Relaxed point defects in ZnIn2O4 (Fd-3m)

Each is one defect in a periodic cell, named by the atoms that it adds and removes. Nearby atoms may have rearranged, and its site needn't be the most stable one. Unless it was free, the lattice is the bulk crystal's, which may come from another functional.

One O vacancy (In24O47Zn12, charge +2), relaxed in r2SCAN:
83
Lattice="-8.9253 -4.4627 4.4627 -4.4627 4.4627 8.9253 -4.4627 8.9253 -4.4627" pbc="T T T"
O -6.656 6.727 -2.178
In -4.471 6.666 -2.217
O -11.125 4.382 -0.084
O -4.494 6.767 -0.057
O -6.631 8.872 -0.052
In -2.27 2.246 -0.008
In -8.943 4.482 0.015
In -6.67 6.694 -0.008
O -4.424 2.171 0.072
O -6.766 4.535 0.062
O -8.903 6.665 0.134
Zn -12.66 5.197 0.729
Zn -7.809 1.107 1.113
Zn -7.794 10.061 1.076
In -11.14 0.01 2.25
O -4.432 0.038 2.186
In -2.271 -0.015 2.238
O -11.217 2.186 2.173
In -4.459 2.219 2.246
O -2.274 2.166 2.183
In -6.674 4.446 2.217
O -8.907 4.595 2.197
O -6.648 6.644 2.176
O -8.965 -0.051 2.303
O -6.651 2.279 2.279
O -13.473 4.383 2.264
O -4.508 4.392 2.28
In -8.73 6.736 2.275
O -9.004 8.851 2.298
Zn -10.05 3.349 3.341
Zn -5.592 -1.123 3.352
Zn -5.516 7.824 3.358
O -9.01 -2.199 4.379
O -11.088 -0.051 4.425
In -6.719 2.249 4.432
O -4.54 2.276 4.423
O -6.652 4.426 4.391
In -13.375 4.483 4.447
O -9.009 6.761 4.38
O -11.092 8.851 4.386
In -8.913 -0.019 4.477
O -8.885 2.17 4.506
In -4.465 4.461 4.455
O -11.192 4.595 4.483
O -13.256 6.665 4.489
In -8.899 8.948 4.492
O -6.74 8.958 4.515
O -8.878 11.122 4.512
O -6.732 0.022 4.596
In -11.115 6.736 4.659
Zn -12.278 1.107 5.582
Zn -7.788 5.55 5.601
Zn -12.314 10.062 5.596
O -6.767 2.273 6.622
O -13.327 4.535 6.624
O -4.404 4.526 6.649
O -8.794 0.021 6.657
In -6.655 0.191 6.735
In -8.958 2.249 6.672
O -11.111 2.279 6.739
In -11.173 4.446 6.717
O -8.999 4.426 6.738
O -11.213 6.644 6.741
O -15.567 6.728 6.734
In -13.397 6.695 6.721
O -6.655 6.753 6.735
O -8.875 8.959 6.65
O -13.441 8.872 6.758
Zn -10.037 -1.121 7.797
Zn -5.592 3.382 7.797
Zn -10.032 7.824 7.874
O -8.966 2.276 8.85
In -11.143 2.219 8.932
O -11.11 4.393 8.883
In -8.935 4.46 8.925
In -15.606 6.665 8.919
O -13.446 6.766 8.896
O -11.204 0.039 8.957
O -13.318 2.172 8.966
O -6.741 4.526 8.985
In -11.151 -0.014 11.118
In -13.397 2.246 11.119
O -11.207 2.167 11.115

One Zn vacancy (In24O48Zn11, charge -2), loosely relaxed in r2SCAN:
83
Lattice="-8.9253 -4.4627 4.4627 -4.4627 4.4627 8.9253 -4.4627 8.9253 -4.4627" pbc="T T T"
O -6.677 6.715 -2.17
In -4.468 6.704 -2.224
In -6.691 8.918 -2.224
O -10.995 4.303 -0.162
O -4.413 2.182 0.05
In -2.219 2.24 -0.003
In -8.932 4.457 -0.008
O -8.86 6.642 0.048
In -6.701 6.694 0
O -4.532 6.711 -0.006
O -6.68 8.865 -0.02
O -6.747 4.504 0.054
Zn -7.801 1.115 1.109
Zn -7.813 10.04 1.12
In -11.157 0.004 2.232
O -8.979 -0.015 2.246
O -4.42 0.045 2.183
O -11.205 2.166 2.184
In -4.464 2.223 2.234
O -2.309 2.187 2.187
O -8.852 4.505 2.185
In -6.699 4.465 2.23
O -6.754 6.639 2.191
In -8.941 6.698 2.232
In -11.154 8.922 2.234
O -6.635 2.285 2.282
O -4.524 4.406 2.295
O -8.952 8.906 2.291
O -13.551 4.305 2.395
O -11.005 6.855 2.383
Zn -10.068 3.369 3.321
Zn -5.591 7.817 3.348
Zn -5.597 -1.141 3.372
O -9.083 -2.065 4.306
O -11.144 -0.015 4.41
O -4.522 2.287 4.408
O -6.642 4.407 4.411
In -11.156 6.698 4.446
O -8.946 6.754 4.442
O -11.097 8.905 4.437
In -8.934 -0.001 4.455
O -6.741 0.077 4.503
O -8.88 2.189 4.509
In -6.699 2.233 4.467
In -13.398 4.457 4.458
O -11.204 4.505 4.537
In -4.459 4.461 4.467
O -13.341 6.642 4.528
In -8.927 8.929 4.462
O -6.743 8.985 4.511
O -8.877 11.091 4.513
Zn -12.281 1.115 5.588
Zn -7.811 5.585 5.577
Zn -12.268 10.04 5.575
O -8.885 0.077 6.648
O -6.741 2.19 6.648
O -13.334 4.505 6.642
O -4.418 4.511 6.621
O -11.197 6.639 6.634
O -8.877 8.986 6.646
In -8.923 2.233 6.69
O -8.977 4.407 6.746
In -11.158 4.464 6.691
O -15.558 6.716 6.711
In -13.387 6.694 6.688
O -6.675 6.757 6.714
In -15.613 8.919 6.698
O -13.409 8.865 6.709
O -11.107 2.284 6.755
Zn -10.017 -1.141 7.791
Zn -5.551 3.364 7.838
Zn -10.041 7.817 7.798
In -11.155 2.224 8.925
O -8.98 2.287 8.866
O -11.094 4.406 8.866
In -8.922 4.461 8.929
In -15.613 6.702 8.92
O -13.394 6.71 8.856
O -11.205 0.046 8.969
O -13.34 2.182 8.976
O -6.768 4.512 8.971
O -11.201 2.187 11.08
In -13.392 2.24 11.17

One Zn vacancy (In24O48Zn11, charge -1, atomic moments summing to 0.9 μB), loosely relaxed in r2SCAN:
83
Lattice="-8.9253 -4.4627 4.4627 -4.4627 4.4627 8.9253 -4.4627 8.9253 -4.4627" pbc="T T T"
In -2.232 4.464 -2.231
O -6.67 6.724 -2.17
In -4.466 6.684 -2.226
O -10.998 4.308 -0.165
In -2.238 2.236 -0.004
In -8.913 4.459 -0.003
O -8.858 6.642 0.05
In -6.694 6.695 0.005
O -4.523 6.72 -0.019
O -6.667 8.871 -0.026
O -4.419 2.179 0.05
O -6.74 4.509 0.056
Zn -7.802 1.114 1.113
Zn -7.815 10.044 1.118
O -4.427 0.045 2.183
In -2.253 -0.004 2.237
O -11.208 2.17 2.18
In -4.468 2.226 2.231
O -2.306 2.182 2.184
O -8.856 4.509 2.182
In -6.695 4.463 2.236
O -6.748 6.64 2.187
In -8.928 6.698 2.236
O -8.98 -0.023 2.253
O -6.639 2.284 2.282
O -4.521 4.409 2.289
O -8.953 8.902 2.287
O -13.554 4.309 2.391
O -11.006 6.852 2.383
Zn -10.064 3.368 3.325
Zn -5.587 7.813 3.35
Zn -5.602 -1.14 3.37
O -9.085 -2.069 4.303
O -11.136 -0.022 4.409
O -4.519 2.285 4.408
O -6.642 4.409 4.413
O -8.951 6.751 4.437
O -11.103 8.902 4.435
In -8.932 0.012 4.457
O -6.743 0.073 4.506
O -8.88 2.191 4.51
In -6.698 2.235 4.466
In -13.392 4.458 4.477
O -11.207 4.509 4.533
In -4.462 4.459 4.462
O -13.339 6.642 4.531
In -11.153 6.698 4.461
In -8.928 8.925 4.462
O -6.746 8.977 4.511
O -8.875 11.094 4.515
Zn -12.276 1.114 5.587
Zn -7.81 5.582 5.579
Zn -12.271 10.045 5.574
O -8.882 0.073 6.645
O -6.741 2.191 6.647
O -13.333 4.509 6.649
O -4.412 4.51 6.623
O -11.201 6.64 6.64
O -8.877 8.978 6.643
In -6.693 0.009 6.696
In -8.923 2.235 6.691
O -8.976 4.409 6.747
In -11.152 4.463 6.694
O -15.558 6.723 6.719
In -13.383 6.695 6.695
O -6.669 6.754 6.72
O -13.414 8.872 6.722
O -11.107 2.284 6.75
Zn -10.018 -1.14 7.787
Zn -5.556 3.366 7.833
Zn -10.039 7.813 7.802
In -11.157 2.227 8.92
O -8.981 2.285 8.87
O -11.1 4.409 8.868
In -8.927 4.459 8.927
In -15.615 6.683 8.922
O -13.407 6.721 8.865
O -11.206 0.045 8.962
O -13.339 2.179 8.97
O -6.766 4.511 8.976
In -11.151 -0.004 11.136
O -11.204 2.181 11.082
In -13.392 2.236 11.151

One In vacancy (In23O48Zn12, charge -3), loosely relaxed in r2SCAN:
83
Lattice="-8.9253 -4.4627 4.4627 -4.4627 4.4627 8.9253 -4.4627 8.9253 -4.4627" pbc="T T T"
In -4.537 6.567 -2.365
O -6.706 6.76 -2.172
In -6.668 8.926 -2.24
O -4.519 6.753 -0.096
O -6.597 8.877 -0.082
In -2.23 2.246 -0.005
O -11.128 4.389 -0.05
In -6.692 6.692 -0.003
O -4.416 2.161 0.078
In -8.982 4.461 0.057
O -6.788 4.508 0.077
O -8.866 6.633 0.091
Zn -7.886 1.113 1.099
Zn -7.796 10.023 1.083
Zn -12.227 5.589 1.158
O -11.237 2.15 2.148
O -8.961 8.891 2.081
O -4.409 0.053 2.202
In -4.461 2.232 2.227
O -2.268 2.193 2.185
O -8.876 4.533 2.202
In -6.718 4.461 2.236
O -6.679 6.627 2.167
O -8.999 -0.063 2.294
O -6.654 2.268 2.272
O -13.435 4.39 2.257
O -4.513 4.41 2.256
O -11.073 6.774 2.31
In -8.847 6.819 2.359
In -11.032 8.997 2.354
Zn -10.084 3.335 3.302
Zn -5.548 7.827 3.331
Zn -5.563 -1.114 3.423
O -8.968 -2.189 4.414
O -11.09 -0.064 4.384
O -4.505 2.301 4.378
O -6.608 4.384 4.401
In -13.329 4.461 4.402
In -4.439 4.462 4.439
O -8.95 6.581 4.433
O -11.303 8.89 4.423
In -8.923 -0.001 4.46
O -6.756 0.062 4.536
O -8.879 2.188 4.505
In -6.691 2.214 4.462
O -11.184 4.534 4.51
O -13.293 6.632 4.519
In -11.025 6.819 4.536
O -6.545 8.957 4.498
O -8.897 11.266 4.486
Zn -12.283 1.113 5.497
Zn -7.818 5.549 5.567
Zn -12.298 10.022 5.591
O -8.847 0.062 6.626
O -6.756 2.244 6.626
O -13.308 4.509 6.596
O -4.402 4.54 6.608
In -6.816 8.853 6.569
In -8.921 2.215 6.692
O -11.111 2.268 6.73
In -11.149 4.461 6.668
O -11.217 6.626 6.704
In -13.387 6.694 6.691
O -15.557 6.759 6.678
In -15.624 8.926 6.718
O -8.983 4.384 6.776
O -6.628 6.68 6.756
O -13.466 8.878 6.788
O -8.887 8.959 6.839
Zn -9.959 -1.115 7.819
Zn -5.566 3.375 7.817
Zn -10.054 7.827 7.835
In -15.748 6.565 8.847
In -11.153 2.229 8.923
O -9.003 2.301 8.878
O -11.127 4.408 8.871
In -8.944 4.462 8.944
O -13.48 6.753 8.864
O -11.182 0.051 8.975
O -13.304 2.16 8.967
O -6.776 4.54 8.982
O -11.199 2.193 11.116
In -13.388 2.248 11.151

One In vacancy (In23O48Zn12, charge -2, atomic moments summing to 0.9 μB), relaxed in r2SCAN:
83
Lattice="-8.9253 -4.4627 4.4627 -4.4627 4.4627 8.9253 -4.4627 8.9253 -4.4627" pbc="T T T"
In -4.536 6.571 -2.346
O -6.698 6.758 -2.173
In -6.672 8.928 -2.238
O -4.516 6.746 -0.1
O -6.596 8.879 -0.077
In -2.226 2.245 0.001
O -11.136 4.376 -0.044
In -6.692 6.692 -0.002
O -4.412 2.161 0.075
In -8.98 4.462 0.054
O -6.789 4.507 0.073
O -8.87 6.64 0.095
Zn -7.872 1.11 1.101
Zn -7.789 10.04 1.075
Zn -12.226 5.595 1.16
O -11.248 2.142 2.136
O -8.951 8.907 2.105
O -4.407 0.053 2.199
In -4.461 2.232 2.228
O -2.267 2.191 2.186
O -13.43 4.376 2.249
O -8.882 4.546 2.209
In -6.715 4.459 2.234
O -6.688 6.629 2.169
O -9.002 -0.061 2.288
O -6.655 2.271 2.271
O -4.516 4.41 2.259
O -11.063 6.782 2.321
In -8.85 6.815 2.339
In -11.042 8.999 2.34
Zn -10.086 3.329 3.3
Zn -5.539 7.809 3.326
Zn -5.565 -1.111 3.41
O -8.963 -2.187 4.42
O -11.097 -0.062 4.38
O -4.51 2.3 4.382
O -6.615 4.388 4.403
In -13.33 4.461 4.404
In -4.442 4.462 4.441
O -8.935 6.6 4.447
O -11.274 8.908 4.435
In -8.923 -0.001 4.46
O -6.75 0.06 4.54
O -8.884 2.186 4.5
In -6.695 2.216 4.457
O -11.176 4.546 4.504
O -13.289 6.639 4.514
In -11.042 6.813 4.534
O -6.564 8.942 4.49
O -8.913 11.242 4.469
Zn -12.282 1.111 5.51
Zn -7.799 5.541 5.587
Zn -12.308 10.04 5.595
O -8.843 0.061 6.633
O -6.758 2.24 6.625
O -13.311 4.507 6.595
O -4.404 4.536 6.614
In -6.803 8.85 6.58
In -8.927 2.216 6.688
O -11.113 2.27 6.729
In -11.151 4.459 6.671
O -11.216 6.628 6.696
In -13.387 6.694 6.69
O -15.558 6.757 6.688
In -15.623 8.928 6.715
O -8.982 4.388 6.77
O -6.626 6.684 6.758
O -13.462 8.88 6.788
O -8.897 8.94 6.811
Zn -9.973 -1.112 7.818
Zn -5.588 3.383 7.798
Zn -10.059 7.809 7.844
In -15.727 6.569 8.849
In -11.154 2.229 8.923
O -9.001 2.3 8.873
O -11.124 4.408 8.869
In -8.943 4.462 8.942
O -13.482 6.747 8.867
O -11.185 0.051 8.978
O -13.308 2.161 8.972
O -6.77 4.536 8.982
O -11.197 2.191 11.117
In -13.383 2.247 11.157

One interstitial O atom (In24O49Zn12, charge -2), loosely relaxed in r2SCAN:
85
Lattice="-8.9253 -4.4627 4.4627 -4.4627 4.4627 8.9253 -4.4627 8.9253 -4.4627" pbc="T T T"
In -6.669 8.882 -2.294
In -2.269 4.462 -2.194
O -6.647 6.725 -2.169
In -4.455 6.679 -2.2
In -8.91 4.529 -0.06
O -4.496 6.781 -0.061
O -6.625 8.898 -0.142
O -4.43 2.143 0.029
In -2.241 2.177 -0.016
O -11.075 4.493 -0.048
O -6.747 4.491 -0.047
In -6.679 6.728 0.029
O -8.865 6.683 0.059
Zn -7.872 1.075 1.097
Zn -12.231 5.637 1.138
Zn -7.879 10.021 1.246
O -4.415 -0.015 2.129
O -2.277 2.14 2.149
In -6.697 4.276 2.126
O -8.886 4.493 2.139
O -6.553 6.313 2.101
In -4.457 2.142 2.229
O -4.49 4.299 2.223
O -8.99 -0.088 2.29
O -11.194 2.198 2.256
O -6.659 2.165 2.286
O -13.402 4.453 2.273
In -8.801 6.651 2.272
O -11.014 6.863 2.281
O -7.729 8.423 2.43
O -9.47 10.136 2.443
Zn -5.863 7.904 3.182
Zn -5.599 -1.109 3.349
Zn -10.057 3.384 3.348
In -8.809 9.064 4.249
O -8.983 -2.2 4.393
O -11.127 -0.091 4.426
In -8.925 -0.033 4.441
O -8.938 2.142 4.436
O -4.533 2.293 4.352
O -6.692 4.388 4.354
In -13.402 4.528 4.423
In -4.513 4.475 4.389
O -8.964 6.794 4.431
O -11.084 8.916 4.444
O -6.758 0.046 4.539
In -6.709 2.23 4.504
O -11.22 4.574 4.504
O -13.32 6.705 4.487
In -11.115 6.763 4.469
O -6.625 9.095 4.66
O -8.777 11.242 4.658
Zn -12.287 10.079 5.55
Zn -12.352 1.078 5.555
Zn -7.842 5.549 5.552
O -8.95 0.039 6.621
In -9.146 2.236 6.597
O -7.116 2.372 6.583
O -4.451 4.496 6.587
O -13.405 4.566 6.602
O -11.255 6.671 6.631
O -8.882 8.973 6.574
O -11.251 2.306 6.724
In -11.258 4.505 6.699
O -9.108 4.454 6.699
In -13.42 6.748 6.67
O -6.69 6.72 6.746
O -13.478 8.931 6.704
In -6.778 0.139 6.752
O -15.544 6.817 6.8
Zn -5.523 3.094 7.657
Zn -10.018 7.809 7.735
Zn -10.1 -1.126 7.8
O -9.067 2.259 8.834
O -13.398 2.18 8.948
In -11.234 2.249 8.925
O -11.135 4.412 8.86
In -8.923 4.42 8.86
O -6.753 4.458 8.932
O -13.399 6.804 8.869
O -11.248 0.063 8.954
In -15.565 6.776 9.01
In -11.209 0.016 11.149
In -13.454 2.203 11.115
O -11.256 2.193 11.107

One interstitial O atom (In24O49Zn12, charge -1, atomic moments summing to 0.9 μB), loosely relaxed in r2SCAN:
85
Lattice="-8.9253 -4.4627 4.4627 -4.4627 4.4627 8.9253 -4.4627 8.9253 -4.4627" pbc="T T T"
In -2.267 4.466 -2.213
O -6.655 6.735 -2.17
In -4.47 6.683 -2.212
O -11.086 4.466 -0.056
In -8.91 4.501 -0.055
O -4.512 6.773 -0.06
O -6.625 8.906 -0.133
O -4.425 2.162 0.028
In -2.24 2.203 -0.022
O -6.745 4.514 -0.004
In -6.695 6.735 0.029
O -8.879 6.664 0.057
Zn -7.853 1.102 1.1
Zn -12.263 5.608 1.112
Zn -7.808 10.068 1.128
O -4.418 0.015 2.143
O -2.283 2.156 2.146
O -8.883 4.474 2.144
O -6.618 6.431 2.148
In -2.218 -0.027 2.178
O -11.211 2.194 2.222
In -4.462 2.185 2.214
In -6.696 4.343 2.167
O -4.506 4.35 2.239
O -8.995 -0.066 2.278
O -6.654 2.209 2.285
O -13.419 4.435 2.265
In -8.882 6.613 2.255
O -11.06 6.812 2.281
O -7.893 8.455 2.362
O -9.416 9.949 2.359
Zn -5.598 -1.108 3.344
Zn -10.063 3.361 3.348
Zn -5.746 7.857 3.276
O -4.519 2.31 4.348
In -8.854 9.016 4.32
O -8.986 -2.182 4.39
O -11.131 -0.068 4.412
In -8.942 -0.007 4.434
O -6.678 4.394 4.374
In -13.394 4.505 4.425
In -4.5 4.484 4.41
O -8.979 6.781 4.416
O -11.092 8.9 4.422
O -6.769 0.044 4.53
O -8.908 2.165 4.469
In -6.691 2.224 4.492
O -11.217 4.557 4.507
O -13.329 6.686 4.489
In -11.135 6.741 4.481
O -6.67 9.054 4.611
O -8.826 11.202 4.606
Zn -12.33 1.099 5.56
Zn -7.835 5.562 5.557
Zn -12.282 10.071 5.555
O -8.954 0.055 6.619
In -9.064 2.252 6.632
O -6.978 2.313 6.618
O -13.395 4.545 6.61
O -4.442 4.505 6.604
O -11.247 6.661 6.641
O -8.891 8.974 6.585
In -6.808 0.057 6.728
O -11.199 2.302 6.727
O -9.067 4.443 6.713
In -11.233 4.489 6.698
In -13.417 6.727 6.671
O -6.676 6.733 6.735
O -13.463 8.912 6.708
O -15.552 6.806 6.772
Zn -5.554 3.208 7.731
Zn -10.095 -1.123 7.8
Zn -10.034 7.816 7.762
O -9.036 2.273 8.841
O -13.387 2.196 8.948
In -11.21 2.247 8.918
O -11.132 4.415 8.863
In -8.934 4.442 8.881
O -6.756 4.483 8.938
O -13.422 6.785 8.862
O -11.242 0.067 8.957
In -15.593 6.75 8.973
In -11.192 0.019 11.146
In -13.434 2.221 11.122
O -11.245 2.194 11.099

One interstitial Zn atom (In24O48Zn13, charge +2), loosely relaxed in r2SCAN:
85
Lattice="-8.9253 -4.4627 4.4627 -4.4627 4.4627 8.9253 -4.4627 8.9253 -4.4627" pbc="T T T"
In -4.498 6.706 -2.263
O -6.674 6.772 -2.222
O -11.134 4.411 -0.075
In -6.714 6.656 -0.08
O -4.542 6.754 -0.084
O -4.443 2.186 -0.001
In -2.267 2.242 -0.008
In -8.957 4.47 -0.018
O -6.779 4.519 0.035
O -6.645 8.856 0.009
O -8.885 6.653 0.053
Zn -7.85 1.11 1.096
Zn -12.303 5.592 1.098
Zn -8.314 10.49 1.217
Zn -6.688 8.931 2.015
In -4.542 2.272 2.14
In -2.286 0.033 2.238
O -4.45 0.084 2.166
O -11.24 2.173 2.17
O -2.354 2.194 2.179
O -6.715 2.321 2.229
O -13.485 4.422 2.243
O -8.902 4.528 2.159
In -6.733 4.503 2.205
In -8.996 6.678 2.209
O -6.766 6.8 2.18
O -9.013 -0.063 2.265
O -4.576 4.465 2.253
O -11.139 6.774 2.265
O -8.914 8.923 2.268
Zn -5.601 -1.08 3.348
Zn -10.08 3.355 3.329
Zn -5.464 7.658 3.61
O -4.687 2.387 4.281
O -9.01 -2.171 4.434
O -11.139 -0.05 4.399
In -6.834 2.291 4.393
In -13.364 4.46 4.386
O -6.694 4.482 4.368
In -4.505 4.501 4.428
In -11.186 6.7 4.447
O -9.01 6.769 4.375
O -11.138 8.88 4.379
O -6.769 8.97 4.408
In -8.969 0.007 4.457
O -6.777 0.093 4.51
O -8.959 2.187 4.502
O -11.23 4.522 4.518
O -13.365 6.631 4.509
In -8.987 8.926 4.489
O -8.892 11.093 4.483
Zn -12.29 1.132 5.552
Zn -7.86 5.597 5.585
Zn -12.297 10.054 5.55
O -8.924 0.066 6.634
O -6.754 2.188 6.593
O -13.494 4.511 6.64
O -4.423 4.456 6.626
O -11.232 6.628 6.625
O -8.892 8.984 6.63
In -6.759 0.018 6.675
In -8.966 2.241 6.678
O -9.014 4.412 6.729
In -11.198 4.453 6.696
O -15.64 6.628 6.727
In -13.376 6.733 6.67
O -6.644 6.752 6.72
O -13.477 8.877 6.726
In -6.717 8.922 6.69
O -11.158 2.293 6.766
Zn -10.081 -1.12 7.789
Zn -5.647 3.362 7.827
Zn -10.064 7.808 7.785
O -13.488 6.749 8.831
O -8.973 2.293 8.853
O -11.145 4.402 8.857
In -8.951 4.473 8.904
O -11.244 0.022 8.99
In -11.112 2.213 8.958
O -6.78 4.535 8.975
In -15.645 6.722 8.955
O -13.26 2.137 9.081
In -11.18 0.005 11.148
O -11.209 2.175 11.131
In -13.38 2.202 11.227

One interstitial In atom (In25O48Zn12, charge +3), loosely relaxed in r2SCAN:
85
Lattice="-8.9253 -4.4627 4.4627 -4.4627 4.4627 8.9253 -4.4627 8.9253 -4.4627" pbc="T T T"
In -2.242 4.47 -2.223
In -4.437 6.718 -2.225
O -6.633 6.79 -2.154
O -4.421 2.134 0.035
In -2.242 2.221 -0.027
O -11.071 4.49 -0.042
In -8.911 4.482 0.016
In -6.612 6.644 0.001
O -8.902 6.776 0.011
O -4.5 6.804 -0.047
O -6.758 8.92 -0.015
O -6.746 4.519 0.057
Zn -7.801 1.084 1.128
Zn -12.27 5.615 1.115
Zn -7.463 10.249 1.454
In -2.157 0.005 2.15
In -4.469 2.296 2.146
O -6.78 6.664 2.146
O -2.316 2.143 2.168
O -11.199 2.19 2.244
O -8.87 4.519 2.181
In -6.696 4.466 2.23
O -8.936 8.922 2.176
O -8.981 -0.087 2.281
O -4.44 -0.002 2.28
O -6.615 2.272 2.311
O -13.42 4.442 2.313
O -4.525 4.421 2.277
In -8.923 6.644 2.315
O -11.077 6.788 2.29
Zn -5.773 -1.491 3.01
Zn -5.59 7.844 3.341
Zn -10.047 3.358 3.387
O -8.98 -2.196 4.37
O -11.125 -0.077 4.411
In -8.947 -0.032 4.439
O -4.488 2.168 4.436
O -6.651 4.421 4.402
In -4.484 4.447 4.445
O -8.971 6.802 4.427
O -11.076 8.903 4.429
O -6.644 0.01 4.487
In -4.491 0.03 4.455
O -8.896 2.134 4.506
In -6.785 2.295 4.459
In -13.363 4.505 4.479
O -11.192 4.554 4.514
In -11.149 6.716 4.484
In -8.912 8.965 4.492
O -6.753 9.027 4.505
O -8.833 11.13 4.51
O -13.342 6.67 4.554
Zn -12.271 1.115 5.54
Zn -7.85 5.577 5.584
Zn -12.264 10.079 5.574
O -8.903 0.031 6.61
O -6.761 2.146 6.617
O -4.433 4.452 6.606
O -13.35 4.565 6.638
O -11.144 6.652 6.65
In -8.957 2.218 6.683
O -11.122 2.289 6.677
O -8.983 4.382 6.723
In -11.155 4.47 6.685
O -6.712 6.751 6.733
O -8.877 9.016 6.664
In -6.777 0.003 6.768
In -13.26 6.76 6.762
O -13.43 8.961 6.777
O -15.378 6.866 6.933
Zn -10.054 -1.14 7.801
Zn -5.586 3.321 7.801
Zn -10.007 7.819 7.807
In -11.233 2.182 8.794
O -13.401 2.153 8.918
O -9.023 2.27 8.876
O -11.105 4.374 8.874
In -8.946 4.436 8.892
O -13.38 6.78 8.931
O -11.247 -0.011 8.957
O -6.779 4.496 8.951
In -15.549 6.757 9.053
O -11.402 2.071 10.913
In -11.169 -0.002 11.148
In -13.517 2.184 11.088

One interstitial In atom (In25O48Zn12, charge +1), loosely relaxed in r2SCAN:
85
Lattice="-8.9253 -4.4627 4.4627 -4.4627 4.4627 8.9253 -4.4627 8.9253 -4.4627" pbc="T T T"
In -2.241 4.469 -2.226
In -4.442 6.72 -2.23
O -6.632 6.78 -2.165
O -4.49 6.791 -0.052
O -4.416 2.148 0.025
In -2.237 2.221 -0.024
O -11.077 4.482 -0.044
In -8.91 4.48 0.019
In -6.609 6.639 -0.001
O -8.891 6.741 0.021
O -6.718 8.908 -0.027
O -6.737 4.509 0.054
Zn -7.797 1.084 1.132
Zn -12.268 5.616 1.109
Zn -7.446 10.215 1.444
In -2.152 0.005 2.144
In -4.467 2.299 2.146
O -4.429 0.009 2.241
O -11.197 2.19 2.249
O -2.305 2.155 2.166
O -8.873 4.51 2.191
In -6.697 4.467 2.23
O -6.77 6.661 2.155
O -8.946 8.91 2.216
O -8.984 -0.086 2.274
O -6.623 2.275 2.303
O -13.408 4.441 2.299
O -4.523 4.43 2.268
In -8.924 6.641 2.317
O -11.087 6.778 2.291
Zn -5.749 -1.49 3.014
Zn -5.593 7.846 3.338
Zn -10.047 3.364 3.39
O -8.979 -2.195 4.366
O -11.119 -0.074 4.407
In -8.94 -0.029 4.443
O -4.499 2.204 4.424
O -6.661 4.43 4.405
In -4.487 4.447 4.444
O -8.976 6.792 4.438
O -11.091 8.902 4.441
O -6.684 0.025 4.5
In -4.503 0.039 4.457
O -8.906 2.146 4.51
In -6.785 2.298 4.462
In -13.367 4.501 4.473
O -11.197 4.553 4.518
In -11.155 6.718 4.479
In -8.917 8.964 4.488
O -6.746 9.026 4.51
O -8.83 11.132 4.511
O -13.342 6.67 4.558
Zn -12.273 1.109 5.536
Zn -7.855 5.573 5.582
Zn -12.272 10.078 5.576
O -8.916 0.033 6.623
O -6.764 2.158 6.628
O -4.434 4.461 6.611
O -13.346 4.566 6.644
In -8.954 2.217 6.687
O -11.125 2.288 6.673
O -8.988 4.384 6.727
In -11.157 4.469 6.686
O -11.14 6.652 6.651
O -6.716 6.751 6.731
O -8.874 9.015 6.659
In -6.783 0.004 6.77
In -13.257 6.763 6.762
O -13.434 8.954 6.773
O -15.381 6.856 6.932
Zn -10.056 -1.14 7.808
Zn -5.581 3.321 7.8
Zn -10.004 7.826 7.808
In -11.232 2.182 8.793
O -13.402 2.158 8.918
O -9.027 2.271 8.876
O -11.113 4.375 8.87
In -8.942 4.44 8.895
O -6.768 4.499 8.938
O -13.379 6.775 8.933
O -11.244 -0.003 8.958
In -15.551 6.757 9.055
O -11.398 2.077 10.917
In -11.172 -0.006 11.148
In -13.518 2.185 11.091

O in place of one Zn atom (In24O49Zn11, charge +2), loosely relaxed in r2SCAN:
84
Lattice="-8.9253 -4.4627 4.4627 -4.4627 4.4627 8.9253 -4.4627 8.9253 -4.4627" pbc="T T T"
In -4.443 6.645 -2.25
O -6.601 6.78 -2.207
O -11.012 4.3 -0.147
O -4.498 6.789 -0.1
O -6.605 8.877 -0.086
In -2.263 2.259 -0.006
In -8.904 4.461 0.001
In -6.679 6.692 -0.032
O -4.413 2.177 0.075
O -6.737 4.538 0.054
O -8.874 6.66 0.091
Zn -7.791 1.108 1.118
Zn -7.795 10.071 1.067
O -12.385 5.484 1.363
O -11.653 6.23 2.056
In -2.281 0.017 2.224
O -4.429 0.052 2.194
O -11.219 2.187 2.174
In -4.463 2.237 2.244
O -2.269 2.174 2.196
In -6.666 4.461 2.221
O -8.887 4.576 2.189
In -8.773 6.718 2.234
O -6.664 6.659 2.158
O -8.979 -0.037 2.273
O -6.645 2.294 2.28
O -4.501 4.416 2.28
O -13.349 4.506 2.279
O -9.024 8.83 2.265
Zn -10.052 3.365 3.336
Zn -5.607 -1.119 3.357
Zn -5.533 7.803 3.382
O -9.071 -2.089 4.335
O -9.032 6.741 4.343
O -11.105 8.817 4.346
O -11.126 -0.02 4.402
In -6.707 2.264 4.44
O -4.525 2.281 4.414
O -6.644 4.437 4.389
In -8.941 0.034 4.454
O -8.879 2.199 4.511
In -13.382 4.468 4.55
In -4.456 4.465 4.458
O -11.207 4.552 4.523
O -13.286 6.641 4.518
In -8.914 8.93 4.462
O -6.759 8.954 4.502
O -8.885 11.097 4.51
O -6.748 0.053 4.563
In -11.136 6.703 4.618
Zn -12.265 1.123 5.583
Zn -7.787 5.548 5.594
Zn -12.292 10.057 5.562
O -8.821 0.045 6.649
O -6.751 2.27 6.633
O -4.399 4.523 6.625
O -8.889 8.95 6.628
In -6.676 0.165 6.7
O -11.105 2.283 6.749
In -8.943 2.261 6.683
O -8.983 4.434 6.745
O -13.318 4.523 6.681
In -11.154 4.454 6.74
O -11.198 6.641 6.721
O -15.556 6.707 6.714
In -13.383 6.701 6.725
O -6.663 6.751 6.723
O -13.399 8.877 6.732
Zn -10.021 -1.115 7.81
Zn -5.558 3.416 7.821
Zn -10.021 7.807 7.858
In -11.132 2.223 8.939
O -8.953 2.284 8.859
O -11.09 4.397 8.896
In -8.924 4.462 8.931
In -15.607 6.655 8.91
O -13.417 6.732 8.886
O -11.19 0.043 8.973
O -13.313 2.176 8.984
O -6.744 4.535 9
In -11.148 -0.011 11.134
In -13.384 2.234 11.144
O -11.197 2.172 11.108
In -15.615 4.459 11.15
